Relaxed structures from a DFT study of Sn on Ga's site at the threading screw (c-type) dislocation in GaN (P63mc)

They can include metastable forms and reference structures, such as a clean host or a free molecule. Learned potentials proposed many of the starting structures, and made any amorphous part.

The defect in the dipole's cell (Ga335N336Sn, charge +1), relaxed in r2SCAN:
672
Lattice="17.5781 -19.2567 2.5678 20.6375 19.2567 -2.5087 0 0 10.3674" pbc="T T T"
N 16.965 10.535 -1.352
N 15.379 13.302 -1.416
N 20.139 10.551 -1.25
N 23.311 10.564 -1.304
N 24.895 13.332 -1.294
N 18.547 13.313 -1.206
N 21.722 13.324 -1.168
N 20.116 16.084 -0.96
N 23.293 16.094 -0.996
Ga 13.748 8.696 -0.928
Ga 26.507 8.748 -0.876
Ga 15.345 11.45 -0.818
Ga 15.341 5.948 -0.665
Ga 24.906 5.997 -0.661
Ga 16.938 8.701 -0.693
Ga 23.322 8.732 -0.663
Ga 24.92 11.483 -0.731
Ga 20.131 8.717 -0.601
Ga 18.535 11.456 -0.631
Ga 21.729 11.471 -0.602
Ga 16.934 14.204 -0.595
Ga 18.536 5.963 -0.511
Ga 21.724 5.98 -0.507
Ga 20.128 14.211 -0.472
Ga 23.321 14.223 -0.514
N 4.254 3.24 -0.253
Ga 16.948 3.212 -0.329
Ga 20.134 3.225 -0.274
Ga 23.305 3.246 -0.331
Ga 18.52 16.954 -0.257
Ga 21.707 16.963 -0.232
Ga 12.197 0.461 0.017
Ga 15.382 0.466 -0.01
Ga 18.564 0.469 0.005
Ga 21.732 0.482 0.019
Ga 24.872 0.513 0
N 7.498 3.229 0.054
N 32.934 3.238 0.056
N 9.264 0.387 0.232
Sn 31.281 1.988 0.201
Ga 2.645 2.286 0.231
Ga 23.376 -2.267 0.383
Ga 34.539 2.243 0.408
Ga 5.833 2.285 0.35
N 28.246 -3.169 0.465
Ga 13.825 -2.283 0.481
N 9.053 5.949 0.496
N 31.233 5.954 0.511
Ga 26.555 -2.243 0.609
N 10.62 8.702 0.685
Ga 24.975 -5.022 0.776
N 8.947 -3.144 0.775
N 10.74 3.212 0.802
N 29.615 3.167 0.767
N 29.656 8.728 0.753
N 7.43 -5.922 0.921
Ga 12.244 -5.02 0.91
Ga 10.634 -2.242 0.937
Ga 9.053 2.383 0.868
Ga 7.396 5.03 0.868
Ga 32.89 5.048 0.889
N 12.221 5.943 0.964
N 28.076 5.952 0.961
N 13.792 8.695 1.027
Ga 10.651 -7.764 1.149
Ga 26.566 -7.789 1.07
N 31.379 -3.157 1.104
Ga 8.986 7.776 1.142
N 26.485 8.73 1.079
N 15.389 11.44 1.135
Ga 28.147 -5.009 1.169
N 24.899 11.496 1.224
N 5.814 -3.163 1.313
N 15.37 5.919 1.292
N 24.902 5.957 1.293
N 16.962 8.686 1.261
N 23.312 8.721 1.29
N 18.554 11.458 1.322
Ga 29.738 -7.794 1.429
Ga 9.063 -4.981 1.365
N 13.799 3.135 1.434
N 26.496 3.175 1.374
Ga 10.583 5.022 1.385
Ga 29.728 5.028 1.384
N 18.549 5.932 1.444
N 21.727 5.948 1.447
N 20.137 8.704 1.352
N 21.725 11.479 1.351
N 16.982 14.21 1.356
N 23.31 14.252 1.44
Ga 7.475 -7.763 1.504
N 34.517 -3.165 1.488
Ga 29.731 -2.216 1.493
Ga 12.163 7.784 1.527
N 20.14 14.234 1.481
N 16.97 3.165 1.629
N 23.328 3.185 1.626
Ga 28.113 7.809 1.566
Ga 13.755 10.532 1.631
Ga 31.326 -5.038 1.653
N 7.163 -0.371 1.659
N 28.241 0.377 1.712
N 20.15 3.179 1.682
Ga 26.521 10.57 1.722
N 18.555 16.988 1.695
N 21.717 17 1.722
Ga 5.876 -5.028 1.784
N 1.023 -0.41 1.849
N 4.165 -0.391 1.802
N 32.862 -0.34 1.821
Ga 26.522 5.062 1.844
Ga 15.345 7.78 1.83
Ga 15.368 13.251 1.816
Ga 7.398 -2.252 1.886
N 36.064 -0.408 1.911
N 15.412 0.393 1.946
Ga 28.117 2.299 1.913
Ga 13.75 5.025 1.862
Ga 24.925 7.815 1.858
Ga 16.949 10.524 1.879
Ga 23.332 10.561 1.926
Ga 24.93 13.32 1.935
N 29.55 -0.248 1.998
N 12.249 0.288 1.973
N 18.587 0.418 1.961
N 21.772 0.426 1.976
N 24.973 0.416 1.964
Ga 12.229 2.217 2.05
Ga 18.541 7.789 1.992
Ga 21.734 7.805 2.003
Ga 20.14 10.543 1.98
Ga 18.549 13.276 2.024
Ga 32.897 -2.293 2.118
Ga 16.946 5.04 2.094
Ga 23.33 5.062 2.095
Ga 21.736 13.3 2.061
Ga 4.251 -2.28 2.184
N 2.622 2.35 2.187
Ga 20.139 5.051 2.164
Ga 23.326 16.056 2.231
N 15.433 -16.03 2.315
N 18.624 -16.023 2.252
N 17.016 -2.338 2.278
N 20.207 -2.326 2.261
N 23.409 -2.323 2.341
Ga 8.805 0.343 2.307
Ga 15.378 2.286 2.314
Ga 24.927 2.315 2.301
N 5.807 2.379 2.299
Ga 20.136 16.036 2.268
N 13.836 -2.363 2.433
Ga 18.558 2.299 2.397
Ga 21.742 2.309 2.402
N 34.443 2.345 2.366
N 17.006 -13.289 2.51
N 20.215 -13.285 2.511
N 18.613 -5.071 2.484
N 21.811 -5.064 2.531
N 18.61 -10.549 2.608
N 17.012 -7.813 2.632
N 20.213 -7.808 2.615
N 15.418 -5.081 2.585
N 26.639 -2.344 2.587
Ga 2.605 0.46 2.587
Ga 5.719 0.474 2.581
Ga 31.327 0.602 2.626
N 13.8 -13.288 2.67
N 23.427 -13.29 2.687
N 15.406 -10.551 2.692
N 21.816 -10.547 2.681
N 23.413 -7.803 2.75
N 25.007 -5.054 2.732
Ga 17.002 -0.454 2.699
Ga 20.177 -0.446 2.704
Ga 23.36 -0.435 2.735
Ga 34.482 0.44 2.682
Ga 37.661 0.449 2.665
Ga 17.045 -16.98 2.806
N 13.813 -7.817 2.801
Ga 13.844 -0.46 2.751
Ga 26.552 -0.441 2.76
N 8.966 2.269 2.824
N 7.423 5.059 2.821
N 32.85 5.117 2.835
N 25.016 -10.553 2.91
N 12.201 -10.54 2.926
N 12.232 -5.092 2.863
N 10.679 -2.423 2.897
N 26.6 -7.804 3.026
Ga 18.613 -3.202 2.978
Ga 21.797 -3.192 3.013
Ga 4.207 3.212 2.974
Ga 15.43 -14.225 3.139
Ga 18.615 -14.221 3.063
Ga 21.797 -14.221 3.145
N 10.61 -7.772 3.106
N 28.195 -5.074 3.127
Ga 15.442 -3.21 3.067
Ga 10.717 -0.535 3.105
N 31.147 2.473 3.118
N 9.032 7.766 3.1
Ga 17.021 -11.469 3.243
Ga 20.205 -11.466 3.24
Ga 17.027 -5.96 3.205
Ga 20.207 -5.953 3.181
Ga 24.99 -3.175 3.183
Ga 32.903 3.259 3.236
Ga 15.433 -8.716 3.348
Ga 18.615 -8.712 3.258
Ga 21.797 -8.709 3.32
Ga 23.386 -5.947 3.306
N 9.011 -4.992 3.325
Ga 7.38 3.179 3.267
N 10.628 4.97 3.346
N 29.604 5.098 3.333
Ga 13.836 -11.46 3.402
Ga 23.385 -11.47 3.398
N 29.785 -7.801 3.386
Ga 13.854 -5.972 3.387
Ga 12.302 -3.24 3.364
N 29.905 -2.496 3.428
Ga 24.973 -8.716 3.53
N 7.433 -7.755 3.461
N 12.205 7.752 3.485
N 28.058 7.821 3.52
Ga 12.24 -8.7 3.58
Ga 26.55 -5.961 3.594
N 31.413 -5.087 3.602
N 13.791 10.528 3.587
Ga 10.652 -11.459 3.703
Ga 10.656 -5.931 3.73
N 5.845 -4.981 3.742
Ga 28.172 -3.251 3.684
Ga 8.981 5.924 3.72
Ga 31.286 5.973 3.742
N 26.484 10.574 3.677
N 7.43 -2.172 3.845
N 13.796 4.984 3.819
N 26.453 5.053 3.798
N 15.376 7.763 3.786
N 24.891 7.808 3.812
N 16.966 10.534 3.832
N 15.38 13.301 3.768
Ga 9.063 -8.69 3.912
Ga 28.149 -8.718 3.857
N 27.939 2.285 3.864
N 18.552 7.779 3.944
Ga 10.573 8.696 3.913
N 20.139 10.552 3.933
N 23.311 10.565 3.88
N 24.895 13.332 3.89
Ga 29.747 -5.975 4.011
Ga 9.081 -3.164 3.98
N 12.242 2.175 3.994
Ga 10.566 3.137 3.995
Ga 29.528 3.325 3.998
N 16.965 5.011 4.048
N 23.301 5.041 4.048
N 21.723 7.795 3.955
Ga 29.7 8.734 3.981
N 18.547 13.313 3.978
N 21.722 13.325 4.015
Ga 7.479 -5.927 4.149
N 33.007 -2.305 4.053
N 4.256 -2.233 4.139
Ga 29.695 -0.729 4.064
N 20.137 5.027 4.117
Ga 12.154 5.929 4.191
Ga 28.076 6.017 4.196
N 20.115 16.085 4.224
N 23.292 16.094 4.188
N 15.382 2.245 4.268
N 24.859 2.283 4.252
Ga 13.749 8.696 4.255
Ga 26.509 8.745 4.309
Ga 31.385 -3.309 4.353
N 18.556 2.264 4.351
N 21.721 2.275 4.356
Ga 15.345 11.449 4.366
Ga 5.898 -3.175 4.538
N 31.346 0.211 4.547
N 2.647 0.5 4.539
N 5.85 0.535 4.513
Ga 15.342 5.948 4.519
Ga 24.907 5.997 4.524
Ga 16.939 8.701 4.491
Ga 23.322 8.732 4.521
Ga 24.921 11.483 4.453
N 34.506 0.467 4.633
N 37.679 0.488 4.619
Ga 26.463 3.27 4.607
Ga 20.131 8.717 4.582
Ga 18.535 11.457 4.552
Ga 21.729 11.471 4.582
Ga 16.934 14.206 4.586
Ga 34.543 -3.258 4.715
N 13.776 -0.51 4.707
N 16.976 -0.492 4.654
N 20.157 -0.483 4.658
N 23.312 -0.479 4.687
N 26.4 -0.475 4.714
Ga 13.741 3.198 4.656
Ga 18.536 5.963 4.673
Ga 21.724 5.98 4.677
Ga 20.128 14.211 4.712
Ga 23.321 14.223 4.67
N 17.008 -16.919 4.764
N 18.599 -3.227 4.932
Ga 7.508 -0.403 4.898
Ga 28.005 0.517 4.924
N 4.252 3.24 4.931
Ga 16.949 3.212 4.855
Ga 20.135 3.225 4.91
Ga 23.307 3.247 4.854
Ga 18.517 16.955 4.925
N 18.606 -14.177 5.017
N 15.392 -3.233 5.023
N 21.804 -3.224 4.97
Ga 32.954 -0.587 5.047
Ga 4.262 -0.451 5.036
Ga 21.707 16.963 4.952
N 15.405 -14.183 5.095
N 21.803 -14.167 5.098
N 20.212 -5.965 5.135
N 25.014 -3.219 5.144
Ga 1.065 -0.466 5.078
Ga 36.102 -0.487 5.137
N 10.464 -0.407 5.085
N 17.007 -11.443 5.197
N 20.209 -11.439 5.193
N 18.61 -8.704 5.211
N 17.006 -5.967 5.159
Ga 12.197 0.461 5.201
Ga 15.382 0.466 5.174
Ga 18.564 0.47 5.189
Ga 21.731 0.482 5.203
Ga 24.871 0.514 5.186
Ga 31.317 2.062 5.207
N 7.497 3.229 5.238
N 32.88 3.2 5.228
N 15.406 -8.703 5.301
N 21.815 -8.705 5.274
N 13.796 -5.962 5.343
N 23.418 -5.965 5.262
N 12.166 -3.206 5.328
N 13.809 -11.435 5.357
N 23.411 -11.45 5.352
N 9.264 0.387 5.416
Ga 2.641 2.286 5.415
Ga 18.61 -16.051 5.482
N 12.2 -8.698 5.536
N 25.015 -8.719 5.487
Ga 17.006 -2.284 5.507
Ga 20.191 -2.28 5.489
Ga 5.832 2.285 5.534
Ga 15.43 -16.06 5.55
N 26.617 -5.959 5.553
N 28.245 -3.172 5.646
Ga 23.376 -2.267 5.566
Ga 34.498 2.244 5.584
Ga 17.019 -13.301 5.74
Ga 20.199 -13.296 5.74
N 10.606 -11.451 5.659
N 10.591 -5.933 5.69
Ga 18.61 -5.035 5.714
Ga 13.824 -2.283 5.665
N 9.053 5.948 5.679
N 31.239 5.956 5.693
Ga 18.611 -10.544 5.839
N 28.198 -8.728 5.814
Ga 20.205 -7.788 5.845
Ga 15.426 -5.037 5.816
Ga 21.796 -5.031 5.76
Ga 26.555 -2.245 5.793
Ga 13.85 -13.282 5.904
Ga 23.38 -13.303 5.914
Ga 15.431 -10.539 5.923
Ga 21.795 -10.544 5.911
N 9.02 -8.693 5.868
Ga 17.021 -7.789 5.863
N 10.619 8.701 5.869
N 29.659 8.725 5.937
Ga 13.835 -7.787 6.032
Ga 23.389 -7.789 5.979
N 29.792 -5.953 5.968
Ga 24.975 -5.023 5.96
N 8.947 -3.145 5.959
N 29.743 3.101 5.956
N 10.74 3.212 5.986
Ga 24.979 -10.557 6.138
N 7.429 -5.922 6.105
Ga 12.244 -5.02 6.094
Ga 10.634 -2.242 6.121
Ga 9.052 2.383 6.052
Ga 7.395 5.03 6.051
Ga 32.878 5.008 6.053
N 12.221 5.942 6.148
N 28.089 5.936 6.142
Ga 12.242 -10.535 6.153
N 13.792 8.694 6.211
Ga 10.651 -7.764 6.333
Ga 26.565 -7.79 6.253
N 31.381 -3.162 6.286
Ga 8.985 7.775 6.326
N 26.49 8.724 6.262
N 15.39 11.436 6.319
Ga 28.146 -5.013 6.352
N 16.963 8.684 6.445
N 24.901 11.494 6.408
Ga 9.063 -4.981 6.548
N 5.814 -3.163 6.497
Ga 29.748 4.986 6.539
N 15.371 5.918 6.476
N 24.909 5.952 6.478
N 20.139 8.702 6.536
N 23.314 8.719 6.474
N 18.557 11.454 6.505
N 21.726 11.478 6.535
N 16.988 14.198 6.538
Ga 29.739 -7.794 6.613
N 13.799 3.135 6.617
N 26.522 3.169 6.557
Ga 10.583 5.021 6.568
N 18.551 5.931 6.627
N 21.73 5.946 6.631
N 23.311 14.251 6.624
Ga 7.476 -7.764 6.688
N 34.516 -3.164 6.671
Ga 29.726 -2.231 6.675
Ga 12.162 7.783 6.711
Ga 28.12 7.796 6.746
N 20.142 14.232 6.665
Ga 31.327 -5.04 6.837
N 7.162 -0.371 6.843
N 16.971 3.164 6.812
N 23.337 3.183 6.81
Ga 13.755 10.53 6.815
N 28.233 0.362 6.895
N 20.153 3.178 6.866
Ga 26.524 10.566 6.905
N 18.557 16.985 6.879
N 21.718 16.999 6.906
Ga 5.876 -5.028 6.968
N 1.021 -0.41 7.033
N 4.164 -0.391 6.986
N 32.85 -0.337 7.013
Ga 13.75 5.025 7.046
Ga 26.533 5.055 7.027
Ga 15.345 7.779 7.014
Ga 24.929 7.812 7.042
Ga 15.37 13.247 6.999
Ga 7.398 -2.252 7.07
N 36.057 -0.406 7.098
N 15.412 0.393 7.13
N 18.587 0.418 7.145
N 24.974 0.415 7.148
Ga 28.167 2.288 7.06
Ga 16.95 10.521 7.062
Ga 23.334 10.559 7.11
Ga 24.931 13.318 7.118
N 29.538 -0.271 7.192
N 12.249 0.287 7.157
N 21.772 0.426 7.159
Ga 12.229 2.217 7.234
Ga 18.542 7.788 7.175
Ga 21.736 7.803 7.186
Ga 20.142 10.541 7.164
Ga 18.553 13.27 7.208
Ga 21.738 13.299 7.245
Ga 32.895 -2.287 7.295
Ga 16.947 5.04 7.277
Ga 20.141 5.05 7.348
Ga 23.335 5.06 7.278
N 18.618 -16.024 7.437
Ga 4.251 -2.279 7.368
N 20.207 -2.326 7.445
N 2.62 2.35 7.37
Ga 23.328 16.055 7.415
N 15.416 -16.036 7.505
N 17.015 -2.338 7.461
N 23.409 -2.323 7.525
Ga 8.805 0.343 7.491
Ga 15.378 2.286 7.498
Ga 24.942 2.314 7.482
N 5.806 2.379 7.483
Ga 20.139 16.034 7.451
N 13.836 -2.363 7.616
Ga 18.56 2.299 7.581
Ga 21.747 2.309 7.586
N 34.423 2.35 7.552
N 17.003 -13.291 7.694
N 20.213 -13.286 7.694
N 18.613 -5.072 7.668
N 21.81 -5.064 7.714
Ga 31.283 0.624 7.729
N 18.608 -10.55 7.792
N 17.011 -7.814 7.816
N 20.212 -7.808 7.799
N 15.418 -5.082 7.769
N 26.638 -2.347 7.771
Ga 37.657 0.45 7.848
Ga 2.604 0.46 7.77
Ga 5.719 0.474 7.765
N 13.793 -13.297 7.859
N 23.426 -13.291 7.871
N 15.404 -10.554 7.877
N 21.815 -10.548 7.865
N 23.412 -7.803 7.934
N 25.006 -5.055 7.916
Ga 13.844 -0.46 7.935
Ga 17.003 -0.454 7.883
Ga 20.177 -0.446 7.888
Ga 23.361 -0.434 7.919
Ga 26.556 -0.439 7.939
Ga 34.469 0.443 7.86
Ga 17.034 -16.98 7.99
N 13.812 -7.817 7.985
N 12.232 -5.092 8.046
N 8.966 2.269 8.008
N 7.423 5.059 8.005
N 32.837 5.106 8.013
N 25.015 -10.555 8.093
N 12.2 -10.541 8.109
N 10.679 -2.423 8.081
Ga 18.613 -14.222 8.247
N 26.598 -7.807 8.209
Ga 18.613 -3.202 8.161
Ga 21.797 -3.193 8.197
Ga 4.206 3.212 8.157
Ga 15.426 -14.23 8.323
Ga 21.796 -14.222 8.329
N 10.61 -7.773 8.29
N 28.191 -5.084 8.309
Ga 15.442 -3.21 8.251
Ga 10.717 -0.536 8.288
N 9.032 7.766 8.284
Ga 17.019 -11.471 8.427
Ga 20.204 -11.467 8.424
Ga 18.614 -8.713 8.441
Ga 17.027 -5.961 8.389
Ga 20.206 -5.953 8.364
Ga 24.989 -3.175 8.367
N 31.112 2.447 8.423
Ga 32.874 3.252 8.409
Ga 15.432 -8.718 8.531
Ga 21.796 -8.709 8.504
Ga 23.385 -5.947 8.489
N 9.011 -4.992 8.509
Ga 12.302 -3.24 8.548
Ga 7.38 3.179 8.451
N 10.628 4.97 8.53
N 29.594 5.114 8.498
Ga 13.831 -11.468 8.585
Ga 23.384 -11.471 8.582
N 7.434 -7.756 8.645
N 29.784 -7.805 8.569
Ga 13.853 -5.973 8.571
N 29.897 -2.528 8.605
Ga 24.971 -8.718 8.714
N 12.204 7.752 8.669
N 28.055 7.826 8.702
Ga 12.24 -8.702 8.764
Ga 26.547 -5.966 8.778
N 31.414 -5.096 8.786
N 13.79 10.528 8.771
Ga 10.654 -11.465 8.888
Ga 10.656 -5.932 8.914
N 5.846 -4.981 8.925
Ga 28.163 -3.264 8.869
Ga 8.98 5.924 8.904
Ga 31.28 5.971 8.92
N 26.483 10.575 8.86
Ga 28.148 -8.72 9.04
N 7.43 -2.172 9.028
N 27.923 2.272 9.027
N 13.796 4.984 9.003
N 26.454 5.051 8.983
N 15.376 7.763 8.969
N 24.891 7.808 8.996
Ga 9.064 -8.692 9.095
N 18.552 7.779 9.128
N 21.723 7.795 9.139
Ga 10.572 8.697 9.097
Ga 29.746 -5.979 9.194
Ga 9.081 -3.164 9.163
N 33.02 -2.339 9.23
Ga 29.672 -0.759 9.216
N 12.242 2.175 9.178
Ga 10.566 3.136 9.179
Ga 29.477 3.357 9.154
N 16.965 5.011 9.231
N 23.3 5.04 9.231
Ga 29.698 8.735 9.163
Ga 7.479 -5.928 9.332
N 4.257 -2.234 9.323
N 20.137 5.027 9.301
N 24.855 2.281 9.434
Ga 12.153 5.93 9.375
Ga 28.07 6.026 9.378
Ga 31.384 -3.318 9.537
N 15.382 2.245 9.452
N 18.555 2.264 9.535
N 21.719 2.274 9.539
Ga 5.899 -3.176 9.722
N 31.367 0.092 9.666
N 2.649 0.5 9.723
N 5.851 0.535 9.697
N 16.976 -0.492 9.837
N 20.157 -0.484 9.842
N 34.507 0.467 9.816
N 37.682 0.488 9.802
Ga 13.741 3.198 9.84
Ga 26.459 3.264 9.787
N 17.003 -16.919 9.948
Ga 34.554 -3.277 9.899
N 13.776 -0.51 9.891
N 23.313 -0.48 9.871
N 26.403 -0.475 9.898
N 18.599 -3.228 10.116
Ga 7.509 -0.404 10.082
Ga 28.008 0.517 10.106
N 18.604 -14.177 10.201
N 15.393 -3.233 10.207
N 21.804 -3.224 10.153
Ga 32.989 -0.64 10.217
Ga 4.263 -0.451 10.22
N 15.402 -14.183 10.279
N 21.802 -14.167 10.282
N 17.006 -5.967 10.343
N 20.212 -5.965 10.319
N 25.015 -3.218 10.328
Ga 1.068 -0.467 10.261
Ga 36.108 -0.489 10.319
N 10.465 -0.407 10.269
N 17.006 -11.444 10.381
N 20.209 -11.439 10.377
N 18.61 -8.705 10.395
N 23.418 -5.965 10.446
N 13.805 -11.438 10.54
N 23.411 -11.45 10.536
N 15.405 -8.704 10.485
N 21.815 -8.705 10.457
N 13.796 -5.963 10.527
N 12.167 -3.206 10.511
Ga 15.422 -16.06 10.727
Ga 18.607 -16.051 10.664
N 12.2 -8.699 10.72
N 25.015 -8.719 10.671
N 26.618 -5.958 10.737
Ga 17.006 -2.284 10.69
Ga 20.192 -2.28 10.673
N 10.606 -11.451 10.845
Ga 17.017 -13.302 10.923
Ga 20.198 -13.296 10.924
N 10.591 -5.933 10.873
Ga 18.61 -5.035 10.898
Ga 21.796 -5.031 10.944
Ga 18.61 -10.544 11.022
N 28.198 -8.728 10.998
Ga 17.021 -7.789 11.047
Ga 20.205 -7.788 11.029
Ga 15.426 -5.037 10.999
Ga 13.841 -13.289 11.08
Ga 23.379 -13.303 11.098
Ga 15.429 -10.542 11.106
Ga 21.795 -10.544 11.094
N 9.02 -8.692 11.051
Ga 13.835 -7.787 11.215
Ga 23.389 -7.789 11.163
N 29.792 -5.952 11.152
Ga 24.979 -10.556 11.321
Ga 12.242 -10.535 11.336
